Relaxed structures: Fm-3m CsF(100) on I4/mmm Ca4Bi2O(001)

5 cells of CsF(100) on 4 of Ca4Bi2O(001), with [031] along [010]; the film is strained by +0.4% and +0.4% in the plane and +0.1% along its normal. The learned potential PET-MAD placed the film on the substrate, for up to three pairs of terminations. DFT then relaxed up to 6 Å on each side of the interface, with the rest of the substrate held and the rest of the film rigid, and the same atoms of each slab alone.

The interface (24 Bi, 48 Ca, 35 Cs, 35 F and 12 O atoms), relaxed in r2SCAN+rVV10:
154
Lattice="9.4436 0 0 0 9.4436 0 0 0 56" pbc="T T F"
Ca 4.719 0 6.523
Ca 9.441 0 6.523
Ca 4.719 4.722 6.523
Ca 9.441 4.722 6.523
Bi 2.355 2.361 6.667
Bi 7.077 2.361 6.667
Bi 2.355 7.083 6.667
Bi 7.077 7.083 6.667
Ca 2.358 -0.001 9.048
Ca 7.08 -0.001 9.048
Ca 0 2.36 9.05
Ca 4.721 2.36 9.05
Ca 2.358 4.721 9.048
O 4.721 4.72 8.985
Ca 7.08 4.721 9.048
O 9.442 4.72 8.985
Ca 0 7.082 9.05
Ca 4.721 7.082 9.05
O 4.721 9.442 8.985
O 9.442 9.442 8.985
Bi 2.361 2.361 11.367
Bi 7.083 2.361 11.367
Bi 2.361 7.083 11.367
Bi 7.083 7.083 11.367
Ca 0 0 11.739
Ca 4.722 0 11.739
Ca 0 4.722 11.739
Ca 4.722 4.722 11.739
Ca 2.361 2.361 14.597
Ca 7.083 2.361 14.597
Ca 2.361 7.083 14.597
Ca 7.083 7.083 14.597
Bi 0 0 14.968
Bi 4.722 0 14.968
Bi 0 4.722 14.968
Bi 4.722 4.722 14.968
Ca 2.361 0 17.284
Ca 7.083 0 17.284
Ca 0 2.361 17.284
O 2.361 2.361 17.284
Ca 4.722 2.361 17.284
O 7.083 2.361 17.284
Ca 2.361 4.722 17.284
Ca 7.083 4.722 17.284
Ca 0 7.083 17.284
O 2.361 7.083 17.284
Ca 4.722 7.083 17.284
O 7.083 7.083 17.284
Bi 0 0 19.601
Bi 4.722 0 19.601
Bi 0 4.722 19.601
Bi 4.722 4.722 19.601
Ca 2.361 2.361 19.972
Ca 7.083 2.361 19.972
Ca 2.361 7.083 19.972
Ca 7.083 7.083 19.972
Ca 0 0 22.83
Ca 4.722 0 22.83
Ca 0 4.722 22.83
Ca 4.722 4.722 22.83
Bi 2.361 2.361 23.201
Bi 7.083 2.361 23.201
Bi 2.361 7.083 23.201
Bi 7.083 7.083 23.201
Ca 2.359 0.017 25.473
O 4.726 0.009 25.513
O 9.436 0.004 25.518
Ca 2.365 4.705 25.473
O 4.731 4.719 25.512
O 9.441 4.714 25.517
Ca 4.739 7.086 25.472
Ca 9.428 7.08 25.473
Ca 7.08 0.013 25.564
Ca 4.735 2.364 25.564
Ca 9.431 2.358 25.565
Ca 7.086 4.71 25.564
Bi 2.363 7.084 27.655
Bi 2.363 2.361 27.877
Bi 7.083 7.083 27.877
Bi 7.084 2.362 28.045
Ca 0.124 4.796 28.187
Ca 4.649 4.845 28.191
Ca 0.074 9.322 28.188
Ca 4.602 9.372 28.192
F 0.4 4.933 30.387
F 4.516 5.12 30.391
F 0.211 9.049 30.388
F 4.329 9.237 30.392
Cs 2.363 7.087 31.18
Cs 0.407 2.228 31.264
Cs 4.318 2.499 31.269
Cs 7.223 5.126 31.263
Cs 6.951 9.036 31.27
F 7.081 2.359 31.967
Cs 3.399 0.425 34.492
F 0.62 1.447 34.482
F 4.175 3.28 34.49
Cs 1.4 4.298 34.489
F 8.034 5.307 34.484
Cs 5.18 6.085 34.493
F 2.395 7.085 34.531
Cs 9.053 8.083 34.487
F 6.203 8.862 34.487
Cs 7.127 2.367 34.628
F 3.342 0.47 37.466
Cs 0.509 1.415 37.466
F 7.12 2.359 37.466
Cs 4.287 3.303 37.466
F 1.454 4.248 37.466
Cs 8.064 5.192 37.466
F 5.231 6.136 37.466
Cs 2.398 7.081 37.466
F 9.008 8.025 37.466
Cs 6.175 8.97 37.466
Cs 3.342 0.47 40.444
F 0.509 1.415 40.444
Cs 7.12 2.359 40.444
F 4.287 3.303 40.444
Cs 1.454 4.248 40.444
F 8.064 5.192 40.444
Cs 5.231 6.136 40.444
F 2.398 7.081 40.444
Cs 9.008 8.025 40.444
F 6.175 8.97 40.444
F 3.342 0.47 43.422
Cs 0.509 1.415 43.422
F 7.12 2.359 43.422
Cs 4.287 3.303 43.422
F 1.454 4.248 43.422
Cs 8.064 5.192 43.422
F 5.231 6.136 43.422
Cs 2.398 7.081 43.422
F 9.008 8.025 43.422
Cs 6.175 8.97 43.422
Cs 3.351 0.478 46.407
Cs 7.129 2.366 46.407
Cs 1.462 4.255 46.407
Cs 5.24 6.144 46.407
Cs 9.017 8.033 46.407
F 0.503 1.419 46.467
F 4.28 3.307 46.467
F 8.058 5.196 46.467
F 2.392 7.085 46.467
F 6.169 8.974 46.467
F 3.337 0.468 49.304
F 7.115 2.357 49.304
F 1.449 4.246 49.304
F 5.226 6.134 49.304
F 9.004 8.023 49.304
Cs 0.508 1.413 49.41
Cs 4.286 3.302 49.41
Cs 8.063 5.191 49.41
Cs 2.397 7.08 49.41
Cs 6.175 8.968 49.41

The strained slab of Fm-3m CsF(100) alone (35 Cs and 35 F atoms), relaxed in r2SCAN+rVV10:
70
Lattice="9.4436 0 0 0 9.4436 0 0 0 32" pbc="T T F"
Cs 0.513 1.412 7.027
Cs 4.288 3.3 7.015
Cs 8.063 5.191 7.024
Cs 2.397 7.08 7.029
Cs 6.174 8.968 7.022
F 3.335 0.47 7.13
F 7.115 2.358 7.125
F 1.445 4.25 7.13
F 5.219 6.138 7.127
F 8.997 8.026 7.134
Cs 3.35 0.478 10.045
F 0.507 1.427 9.979
Cs 7.128 2.364 10.039
F 4.286 3.315 9.967
Cs 1.466 4.255 10.043
F 8.062 5.2 9.972
Cs 5.24 6.141 10.041
F 2.398 7.094 9.981
Cs 9.013 8.031 10.048
F 6.173 8.981 9.975
F 3.352 0.467 13.04
Cs 0.519 1.411 13.04
F 7.13 2.355 13.04
Cs 4.297 3.3 13.04
F 1.464 4.244 13.04
Cs 8.074 5.188 13.04
F 5.241 6.133 13.04
Cs 2.408 7.077 13.04
F 9.018 8.022 13.04
Cs 6.185 8.966 13.04
Cs 3.352 0.467 16.018
F 0.519 1.411 16.018
Cs 7.13 2.355 16.018
F 4.297 3.3 16.018
Cs 1.464 4.244 16.018
F 8.074 5.188 16.018
Cs 5.241 6.133 16.018
F 2.408 7.077 16.018
Cs 9.018 8.022 16.018
F 6.185 8.966 16.018
F 3.352 0.467 18.996
Cs 0.519 1.411 18.996
F 7.13 2.355 18.996
Cs 4.297 3.3 18.996
F 1.464 4.244 18.996
Cs 8.074 5.188 18.996
F 5.241 6.133 18.996
Cs 2.408 7.077 18.996
F 9.018 8.022 18.996
Cs 6.185 8.966 18.996
Cs 3.361 0.474 21.981
F 0.513 1.415 22.041
Cs 7.139 2.363 21.981
F 4.29 3.304 22.041
Cs 1.472 4.252 21.981
F 8.068 5.193 22.041
Cs 5.25 6.14 21.981
F 2.402 7.081 22.041
Cs 9.027 8.029 21.981
F 6.179 8.97 22.041
F 3.348 0.465 24.878
F 7.125 2.353 24.878
F 1.459 4.242 24.878
F 5.236 6.131 24.878
F 9.014 8.02 24.878
Cs 0.518 1.41 24.985
Cs 4.296 3.299 24.985
Cs 8.073 5.187 24.985
Cs 2.407 7.076 24.985
Cs 6.185 8.965 24.985
